Relaxed structures from a DFT study of Ni on Ga's site at the threading screw (c-type) dislocation in GaN (P63mc)

They can include metastable forms and reference structures, such as a clean host or a free molecule. Learned potentials proposed many of the starting structures, and made any amorphous part.

The defect in the dipole's cell (Ga335N336Ni, net moment 1 μB), relaxed in r2SCAN:
672
Lattice="17.5781 -19.2567 2.5678 20.6375 19.2567 -2.5087 0 0 10.3674" pbc="T T T"
N 15.38 13.311 -1.402
N 16.965 10.542 -1.345
N 23.315 10.56 -1.301
N 24.899 13.324 -1.288
N 20.139 10.555 -1.245
N 18.547 13.318 -1.192
N 21.724 13.324 -1.159
N 23.297 16.091 -0.986
Ga 13.751 8.707 -0.925
Ga 26.525 8.72 -0.88
N 20.12 16.085 -0.945
Ga 15.345 11.464 -0.809
Ga 15.343 5.955 -0.664
Ga 24.923 5.982 -0.674
Ga 16.94 8.71 -0.689
Ga 23.33 8.725 -0.666
Ga 24.928 11.472 -0.728
Ga 20.135 8.72 -0.601
Ga 18.536 11.464 -0.623
Ga 21.732 11.47 -0.597
Ga 16.935 14.215 -0.58
Ga 18.539 5.967 -0.514
Ga 21.732 5.978 -0.516
Ga 20.129 14.214 -0.46
Ga 23.325 14.219 -0.506
Ga 23.324 3.24 -0.353
Ga 16.951 3.216 -0.333
Ga 20.141 3.226 -0.286
N 4.256 3.243 -0.247
Ga 18.522 16.955 -0.235
Ga 21.709 16.963 -0.22
Ga 12.198 0.462 0.018
Ga 15.383 0.468 -0.013
Ga 18.566 0.471 -0.004
Ga 21.743 0.482 -0.001
N 7.499 3.233 0.058
N 32.843 3.244 0.068
N 9.265 0.389 0.234
Ga 2.642 2.289 0.239
Ga 23.384 -2.265 0.362
Ga 5.834 2.287 0.355
Ga 34.479 2.273 0.422
Ga 13.824 -2.285 0.48
N 9.055 5.955 0.497
N 31.235 5.957 0.516
Ga 26.577 -2.253 0.581
Ga 31.267 2.324 0.717
N 29.565 3.229 0.7
N 10.621 8.71 0.686
Ga 24.982 -5.015 0.765
N 8.949 -3.151 0.779
N 10.741 3.218 0.804
N 29.658 8.724 0.752
N 7.432 -5.932 0.925
Ga 12.243 -5.028 0.911
Ga 10.634 -2.246 0.939
Ga 9.054 2.387 0.871
Ga 7.398 5.035 0.87
Ga 32.888 5.027 0.903
N 12.222 5.95 0.966
N 28.065 5.964 0.951
N 13.793 8.704 1.031
N 31.383 -3.152 1.128
Ga 8.988 7.784 1.143
N 26.487 8.727 1.076
N 15.39 11.45 1.145
Ga 10.651 -7.778 1.151
Ga 28.16 -4.988 1.159
N 24.902 11.493 1.227
N 5.817 -3.168 1.32
N 26.497 3.166 1.339
N 15.371 5.926 1.293
N 24.903 5.952 1.28
N 16.963 8.694 1.265
N 23.315 8.719 1.288
N 18.554 11.467 1.331
Ga 29.742 -7.779 1.432
Ga 9.064 -4.99 1.368
N 13.799 3.141 1.434
Ga 10.584 5.028 1.386
Ga 29.707 5.029 1.361
N 18.55 5.937 1.441
N 21.729 5.948 1.439
N 20.138 8.709 1.353
N 21.727 11.48 1.357
N 16.979 14.226 1.375
N 23.313 14.251 1.448
Ga 7.48 -7.778 1.506
N 34.525 -3.164 1.512
Ga 29.748 -2.192 1.514
Ga 12.164 7.793 1.529
N 20.141 14.237 1.494
N 16.969 3.169 1.625
N 23.33 3.182 1.603
Ga 28.114 7.8 1.561
Ga 13.756 10.543 1.636
Ga 31.328 -5.021 1.665
N 7.166 -0.374 1.666
N 28.284 0.363 1.656
N 20.15 3.181 1.67
Ga 26.524 10.562 1.723
N 18.552 16.992 1.718
N 21.719 17.001 1.735
Ga 5.879 -5.035 1.789
N 4.17 -0.392 1.811
Ga 28.144 2.308 1.849
Ga 26.528 5.051 1.82
Ga 15.346 7.788 1.833
Ga 15.366 13.266 1.83
Ga 7.399 -2.255 1.892
N 1.032 -0.41 1.862
N 32.872 -0.369 1.861
N 36.078 -0.413 1.934
N 15.411 0.396 1.943
N 24.973 0.41 1.916
Ga 13.751 5.032 1.863
Ga 24.93 7.807 1.851
Ga 16.948 10.534 1.886
Ga 23.334 10.558 1.928
Ga 24.931 13.315 1.94
N 29.574 -0.274 2.008
N 12.251 0.292 1.973
N 18.584 0.42 1.952
N 21.77 0.425 1.955
Ga 18.542 7.795 1.992
Ga 21.737 7.805 1.999
Ga 20.14 10.549 1.985
Ga 18.543 13.289 2.037
Ga 32.908 -2.291 2.134
Ga 12.23 2.221 2.051
Ga 16.947 5.045 2.091
Ga 23.335 5.058 2.079
Ga 21.736 13.302 2.07
Ga 4.253 -2.282 2.192
N 20.204 -2.327 2.25
N 2.626 2.352 2.195
Ga 20.142 5.053 2.156
Ga 23.327 16.056 2.241
N 15.413 -16.023 2.331
N 18.621 -16.021 2.261
N 17.013 -2.337 2.272
N 23.408 -2.326 2.32
Ga 8.808 0.345 2.308
Ga 15.378 2.29 2.312
Ga 24.938 2.31 2.264
N 5.81 2.38 2.304
Ga 20.132 16.041 2.284
N 13.835 -2.362 2.432
Ga 18.56 2.301 2.389
Ga 21.747 2.309 2.383
N 34.447 2.342 2.382
N 17.008 -13.288 2.518
N 20.217 -13.283 2.515
N 18.61 -5.072 2.479
N 21.809 -5.064 2.521
N 18.61 -10.549 2.611
N 17.01 -7.815 2.632
N 20.212 -7.807 2.613
N 15.416 -5.083 2.584
N 26.643 -2.361 2.553
Ga 2.609 0.461 2.596
Ga 5.722 0.474 2.587
N 13.798 -13.288 2.681
N 23.429 -13.286 2.69
N 15.405 -10.554 2.696
N 21.817 -10.545 2.682
N 23.413 -7.801 2.745
N 25.007 -5.054 2.719
Ga 13.844 -0.46 2.749
Ga 17.001 -0.453 2.693
Ga 26.557 -0.451 2.696
Ga 20.177 -0.446 2.689
Ga 23.363 -0.436 2.705
Ga 34.493 0.44 2.697
Ga 31.371 0.532 2.708
Ga 37.665 0.452 2.679
N 31.235 2.41 2.697
Ga 17.029 -16.973 2.818
N 13.812 -7.821 2.803
N 8.968 2.273 2.827
N 7.426 5.063 2.824
N 12.201 -10.544 2.929
N 25.018 -10.547 2.909
N 12.231 -5.094 2.864
N 10.68 -2.423 2.899
N 32.851 5.056 2.861
N 26.602 -7.797 3.021
Ga 18.612 -3.203 2.97
Ga 21.797 -3.191 2.999
Ga 4.208 3.214 2.979
Ga 15.426 -14.226 3.148
Ga 18.614 -14.221 3.07
Ga 21.799 -14.218 3.149
N 10.61 -7.777 3.108
N 28.2 -5.069 3.115
Ga 15.441 -3.212 3.064
Ga 10.717 -0.536 3.106
N 9.034 7.772 3.101
Ga 17.02 -11.472 3.248
Ga 20.205 -11.465 3.243
Ga 17.025 -5.963 3.203
Ga 20.206 -5.953 3.175
Ga 24.993 -3.171 3.163
Ga 15.431 -8.723 3.349
Ga 18.614 -8.713 3.258
Ga 21.798 -8.706 3.318
Ga 23.388 -5.943 3.297
N 9.012 -4.996 3.329
Ga 7.381 3.182 3.27
Ga 32.873 3.177 3.302
N 10.629 4.976 3.348
N 29.639 5.01 3.325
Ga 13.832 -11.472 3.408
Ga 23.388 -11.465 3.399
N 29.786 -7.793 3.39
Ga 13.852 -5.979 3.387
Ga 12.301 -3.244 3.365
Ga 24.976 -8.708 3.528
N 7.436 -7.76 3.464
N 29.915 -2.479 3.461
N 12.206 7.759 3.487
N 28.071 7.784 3.519
Ga 12.239 -8.711 3.582
Ga 26.557 -5.951 3.586
N 31.413 -5.078 3.616
N 13.79 10.538 3.593
Ga 10.652 -11.473 3.704
Ga 10.656 -5.939 3.732
N 5.848 -4.984 3.748
Ga 28.183 -3.244 3.673
Ga 8.982 5.931 3.722
Ga 31.293 5.934 3.739
N 26.49 10.557 3.679
N 27.973 2.274 3.802
N 13.796 4.99 3.821
N 26.46 5.043 3.775
N 15.376 7.771 3.789
N 24.896 7.802 3.806
N 16.962 10.545 3.84
N 15.37 13.317 3.784
Ga 9.065 -8.701 3.913
Ga 28.151 -8.708 3.857
N 7.432 -2.173 3.851
Ga 29.682 3.18 3.947
N 18.55 7.785 3.945
Ga 10.574 8.707 3.914
N 20.138 10.556 3.939
N 23.314 10.562 3.882
N 24.898 13.324 3.897
Ga 29.748 -5.962 4.016
Ga 9.081 -3.169 3.984
N 12.242 2.179 3.995
Ga 10.566 3.142 3.996
N 16.964 5.016 4.046
N 23.302 5.04 4.032
N 21.724 7.797 3.952
Ga 29.705 8.71 3.98
N 18.545 13.317 3.992
N 21.723 13.324 4.024
N 32.993 -2.28 4.079
N 4.259 -2.234 4.148
Ga 29.702 -0.704 4.114
N 20.136 5.031 4.109
Ga 7.48 -5.935 4.152
N 24.867 2.281 4.215
Ga 12.155 5.938 4.193
Ga 28.113 5.958 4.179
N 20.12 16.085 4.24
N 23.297 16.091 4.198
N 15.38 2.249 4.266
N 18.553 2.267 4.343
N 21.719 2.277 4.337
Ga 13.749 8.708 4.259
Ga 26.524 8.721 4.305
Ga 31.384 -3.294 4.378
Ga 15.341 11.467 4.375
Ga 5.9 -3.179 4.545
N 2.653 0.502 4.548
N 5.854 0.536 4.52
Ga 15.342 5.956 4.52
Ga 24.919 5.987 4.509
Ga 16.938 8.712 4.495
Ga 23.329 8.727 4.518
Ga 24.928 11.472 4.456
N 16.97 -0.492 4.647
N 20.144 -0.484 4.643
N 26.349 -0.499 4.639
N 34.503 0.474 4.644
N 37.683 0.491 4.63
Ga 26.495 3.259 4.564
Ga 20.133 8.721 4.583
Ga 18.534 11.465 4.562
Ga 21.731 11.471 4.587
Ga 16.932 14.216 4.607
Ga 34.526 -3.233 4.742
N 13.773 -0.51 4.705
N 23.288 -0.482 4.656
N 31.296 0.335 4.665
Ga 13.741 3.203 4.656
Ga 18.537 5.969 4.67
Ga 21.729 5.98 4.668
Ga 20.128 14.214 4.724
Ga 23.324 14.219 4.678
N 17.012 -16.918 4.774
Ga 27.942 0.523 4.838
Ga 23.316 3.244 4.828
N 18.592 -3.23 4.925
Ga 7.509 -0.404 4.904
N 4.254 3.243 4.937
Ga 16.948 3.217 4.851
Ga 20.136 3.228 4.898
Ga 18.519 16.962 4.943
N 18.609 -14.175 5.024
N 15.388 -3.236 5.021
N 21.793 -3.225 4.955
Ga 4.264 -0.45 5.044
Ga 21.709 16.964 4.964
N 15.408 -14.186 5.104
N 21.806 -14.165 5.103
N 20.208 -5.966 5.13
N 24.998 -3.22 5.122
Ga 1.066 -0.462 5.09
Ga 32.916 -0.539 5.082
N 10.465 -0.407 5.087
Ga 24.851 0.512 5.144
N 17.007 -11.446 5.202
N 20.211 -11.438 5.196
N 18.609 -8.706 5.211
N 17.002 -5.972 5.157
Ga 36.096 -0.475 5.156
Ga 12.196 0.462 5.202
Ga 15.379 0.468 5.171
Ga 18.557 0.472 5.18
Ga 21.72 0.484 5.182
N 7.499 3.234 5.242
N 15.403 -8.713 5.304
N 21.815 -8.704 5.272
N 13.794 -5.97 5.344
N 23.414 -5.964 5.253
N 12.165 -3.211 5.329
N 32.761 3.135 5.271
N 13.804 -11.455 5.364
N 23.414 -11.446 5.353
N 9.265 0.39 5.417
Ga 2.639 2.289 5.422
Ga 18.608 -16.051 5.49
N 12.198 -8.712 5.539
N 25.017 -8.714 5.485
N 26.614 -5.958 5.546
Ga 17.001 -2.285 5.502
Ga 20.185 -2.28 5.477
Ga 23.368 -2.265 5.544
Ga 5.833 2.288 5.538
Ga 15.422 -16.065 5.557
N 28.212 -3.189 5.622
Ga 34.454 2.246 5.601
Ga 17.015 -13.306 5.746
Ga 20.198 -13.296 5.745
N 10.608 -11.477 5.662
N 10.591 -5.943 5.692
Ga 18.606 -5.038 5.709
Ga 13.822 -2.285 5.664
N 31.228 5.937 5.695
N 9.055 5.957 5.681
Ga 18.608 -10.547 5.841
N 28.199 -8.72 5.815
Ga 20.203 -7.789 5.843
Ga 15.423 -5.042 5.814
Ga 21.793 -5.03 5.751
Ga 26.542 -2.242 5.76
Ga 13.836 -13.313 5.914
Ga 23.381 -13.299 5.916
Ga 15.423 -10.554 5.927
Ga 21.795 -10.542 5.911
N 9.021 -8.709 5.87
Ga 17.016 -7.796 5.863
Ga 24.973 -5.018 5.947
N 29.633 3.12 5.913
N 10.622 8.716 5.871
N 29.661 8.714 5.937
Ga 13.831 -7.798 6.033
Ga 23.389 -7.785 5.974
N 29.786 -5.943 5.974
N 8.949 -3.151 5.963
Ga 31.245 2.016 5.984
N 10.74 3.219 5.987
Ga 24.981 -10.549 6.138
N 7.432 -5.932 6.109
Ga 12.242 -5.028 6.095
Ga 10.634 -2.246 6.123
Ga 9.053 2.388 6.054
Ga 7.398 5.036 6.054
Ga 32.858 4.965 6.069
N 28.078 5.934 6.133
N 12.222 5.953 6.15
Ga 12.239 -10.555 6.156
N 13.792 8.71 6.215
Ga 10.651 -7.778 6.335
Ga 26.566 -7.779 6.251
Ga 28.139 -4.998 6.35
N 31.349 -3.137 6.312
Ga 8.989 7.787 6.327
N 26.494 8.718 6.261
N 15.386 11.464 6.329
N 16.961 8.699 6.449
N 24.904 11.49 6.412
N 5.817 -3.168 6.504
N 26.479 3.18 6.52
Ga 29.722 4.976 6.532
N 15.37 5.929 6.477
N 24.901 5.955 6.464
N 20.136 8.712 6.537
N 23.315 8.721 6.472
N 18.551 11.473 6.515
N 21.727 11.481 6.541
Ga 29.739 -7.778 6.616
Ga 9.064 -4.99 6.551
N 13.798 3.142 6.618
Ga 10.584 5.03 6.57
N 18.548 5.94 6.625
N 21.725 5.952 6.623
N 16.974 14.241 6.561
N 23.313 14.25 6.632
Ga 7.48 -7.778 6.69
N 34.516 -3.169 6.701
Ga 29.671 -2.2 6.658
Ga 12.164 7.796 6.713
Ga 28.121 7.782 6.742
N 20.139 14.239 6.678
N 7.168 -0.374 6.849
N 28.038 0.363 6.809
N 16.967 3.17 6.808
N 23.318 3.19 6.785
Ga 13.755 10.551 6.82
Ga 31.317 -5.011 6.85
N 20.144 3.184 6.854
Ga 26.527 10.556 6.906
N 18.553 17 6.898
N 21.719 17.001 6.918
Ga 5.879 -5.035 6.973
N 1.043 -0.41 7.044
N 4.175 -0.392 6.994
N 32.987 -0.385 7.026
Ga 28.104 2.291 7.027
Ga 13.75 5.033 7.046
Ga 26.525 5.054 7.008
Ga 15.345 7.791 7.016
Ga 24.93 7.809 7.036
Ga 15.359 13.284 7.013
Ga 7.4 -2.255 7.076
N 36.111 -0.406 7.113
N 29.26 -0.294 7.111
N 15.408 0.397 7.127
N 18.576 0.42 7.136
N 21.748 0.429 7.139
N 24.913 0.424 7.106
Ga 16.945 10.541 7.069
Ga 23.334 10.559 7.112
Ga 24.932 13.313 7.124
N 12.249 0.292 7.157
Ga 12.229 2.222 7.234
Ga 18.54 7.798 7.176
Ga 21.735 7.808 7.183
Ga 20.137 10.552 7.169
Ga 18.539 13.297 7.221
Ga 32.896 -2.273 7.325
Ga 16.946 5.047 7.275
Ga 20.14 5.056 7.34
Ga 23.332 5.063 7.263
Ga 21.734 13.303 7.253
N 18.614 -16.024 7.445
Ga 4.254 -2.281 7.376
N 20.199 -2.327 7.434
Ga 24.922 2.32 7.448
N 2.63 2.352 7.378
Ga 23.326 16.055 7.424
N 15.394 -16.039 7.514
N 17.01 -2.338 7.457
N 23.398 -2.323 7.504
Ga 8.809 0.346 7.491
Ga 15.377 2.29 7.496
N 5.812 2.381 7.488
Ga 20.13 16.044 7.465
N 13.834 -2.363 7.616
Ga 18.556 2.302 7.572
Ga 21.74 2.312 7.567
N 34.465 2.357 7.562
N 17 -13.296 7.701
N 20.214 -13.284 7.699
N 18.609 -5.075 7.664
N 21.808 -5.065 7.706
N 26.623 -2.331 7.741
N 18.607 -10.552 7.795
N 17.007 -7.82 7.817
N 20.211 -7.809 7.797
N 15.415 -5.085 7.768
Ga 2.615 0.462 7.779
Ga 5.725 0.474 7.771
N 13.778 -13.32 7.87
N 23.429 -13.285 7.874
N 15.397 -10.566 7.881
N 21.817 -10.545 7.866
N 23.414 -7.799 7.929
N 25.007 -5.049 7.903
Ga 13.842 -0.46 7.933
Ga 16.997 -0.454 7.877
Ga 20.166 -0.446 7.875
Ga 23.334 -0.433 7.891
Ga 26.486 -0.429 7.887
Ga 34.53 0.448 7.886
Ga 37.683 0.454 7.862
Ga 17.02 -16.977 8.001
N 13.81 -7.825 7.987
N 12.231 -5.097 8.048
N 8.969 2.273 8.01
N 31.199 2.361 8.025
N 7.427 5.064 8.008
N 32.846 5.065 8.024
N 12.197 -10.554 8.113
N 25.02 -10.542 8.094
N 10.679 -2.424 8.083
Ni 31.835 0.65 8.087
N 26.608 -7.78 8.208
Ga 15.439 -3.214 8.248
Ga 18.609 -3.204 8.154
Ga 21.793 -3.192 8.183
Ga 4.21 3.215 8.163
Ga 15.417 -14.238 8.333
Ga 18.61 -14.223 8.253
Ga 21.798 -14.218 8.333
N 10.61 -7.782 8.292
N 28.21 -5.013 8.313
Ga 24.992 -3.169 8.344
Ga 10.717 -0.537 8.291
N 9.036 7.774 8.284
Ga 17.016 -11.477 8.432
Ga 20.204 -11.466 8.426
Ga 18.613 -8.716 8.441
Ga 17.024 -5.967 8.386
Ga 20.205 -5.954 8.359
Ga 15.427 -8.731 8.533
Ga 21.798 -8.706 8.502
Ga 23.39 -5.941 8.481
N 9.012 -4.998 8.512
Ga 12.301 -3.245 8.549
Ga 7.383 3.183 8.454
Ga 32.887 3.196 8.476
N 10.63 4.976 8.531
N 29.64 5.013 8.491
Ga 13.822 -11.492 8.591
Ga 23.389 -11.462 8.583
N 7.437 -7.764 8.647
N 29.786 -7.777 8.573
Ga 13.851 -5.982 8.571
N 29.94 -2.356 8.633
Ga 24.981 -8.7 8.711
N 12.206 7.759 8.671
N 28.072 7.782 8.699
Ga 12.238 -8.719 8.766
Ga 26.568 -5.927 8.77
N 31.408 -5.04 8.802
N 13.792 10.537 8.776
Ga 10.651 -11.491 8.889
Ga 10.655 -5.943 8.916
N 5.848 -4.986 8.931
Ga 28.218 -3.167 8.861
Ga 8.983 5.932 8.905
Ga 31.29 5.932 8.921
N 26.491 10.556 8.862
Ga 28.154 -8.7 9.041
N 7.432 -2.174 9.035
Ga 29.877 -0.468 8.975
N 27.972 2.251 8.979
N 13.797 4.99 9.004
N 26.467 5.035 8.963
N 15.377 7.77 8.972
N 24.898 7.798 8.99
Ga 9.065 -8.708 9.096
Ga 29.651 3.187 9.117
N 18.552 7.784 9.129
N 21.725 7.795 9.136
Ga 10.575 8.708 9.097
Ga 29.75 -5.943 9.198
Ga 9.081 -3.171 9.167
N 12.243 2.179 9.179
Ga 10.567 3.142 9.18
N 16.966 5.015 9.23
N 23.306 5.037 9.216
Ga 29.705 8.71 9.162
Ga 7.48 -5.938 9.336
N 4.259 -2.235 9.332
N 32.987 -2.229 9.283
N 20.138 5.029 9.293
N 15.382 2.248 9.45
N 24.877 2.279 9.401
Ga 12.155 5.938 9.377
Ga 28.116 5.958 9.361
N 18.557 2.266 9.527
N 21.726 2.275 9.521
Ga 31.372 -3.245 9.556
Ga 5.899 -3.18 9.728
N 2.655 0.502 9.732
N 5.855 0.536 9.703
Ga 26.506 3.246 9.75
N 16.976 -0.491 9.832
N 20.16 -0.482 9.829
N 23.329 -0.478 9.845
N 37.689 0.495 9.817
Ga 13.743 3.203 9.84
Ga 34.52 -3.211 9.923
N 13.776 -0.51 9.89
N 26.463 -0.471 9.854
N 34.528 0.497 9.852
N 31.328 0.601 9.861
N 17.02 -16.914 9.958
N 18.597 -3.228 10.109
N 21.805 -3.221 10.14
Ga 7.51 -0.406 10.088
Ga 28.067 0.525 10.056
N 18.611 -14.172 10.208
N 15.391 -3.235 10.204
Ga 4.266 -0.451 10.228
N 15.412 -14.178 10.288
N 21.808 -14.164 10.287
N 17.004 -5.971 10.341
N 20.212 -5.964 10.313
N 25.022 -3.212 10.306
Ga 1.069 -0.462 10.274
Ga 32.909 -0.458 10.258
Ga 36.106 -0.475 10.345
N 10.466 -0.407 10.271
Ga 24.904 0.51 10.326
N 17.009 -11.443 10.385
N 20.212 -11.436 10.379
N 18.611 -8.704 10.395
N 23.422 -5.959 10.437
N 13.804 -11.452 10.545
N 23.416 -11.444 10.537
N 15.404 -8.711 10.487
N 21.817 -8.701 10.456
N 13.795 -5.969 10.527
N 12.167 -3.211 10.512
Ga 15.433 -16.056 10.74
Ga 18.613 -16.048 10.673
N 12.199 -8.712 10.722
N 25.021 -8.709 10.668
N 26.629 -5.944 10.729
Ga 17.005 -2.285 10.685
Ga 20.192 -2.279 10.661
N 10.609 -11.478 10.847
N 28.282 -3.15 10.822
Ga 17.018 -13.301 10.93
Ga 20.2 -13.294 10.928
N 10.591 -5.942 10.876
Ga 18.609 -5.036 10.893
Ga 21.797 -5.028 10.934
Ga 18.61 -10.544 11.025
N 28.203 -8.718 10.998
Ga 17.018 -7.795 11.046
Ga 20.205 -7.787 11.027
Ga 15.424 -5.042 10.998
Ga 13.833 -13.31 11.089
Ga 23.382 -13.297 11.1
Ga 15.424 -10.553 11.109
Ga 21.797 -10.54 11.095
N 9.022 -8.709 11.053
Ga 13.832 -7.797 11.216
Ga 23.392 -7.782 11.158
N 29.799 -5.945 11.155
Ga 12.239 -10.554 11.339
Ga 24.983 -10.546 11.32
Ga 26.572 -7.773 11.433
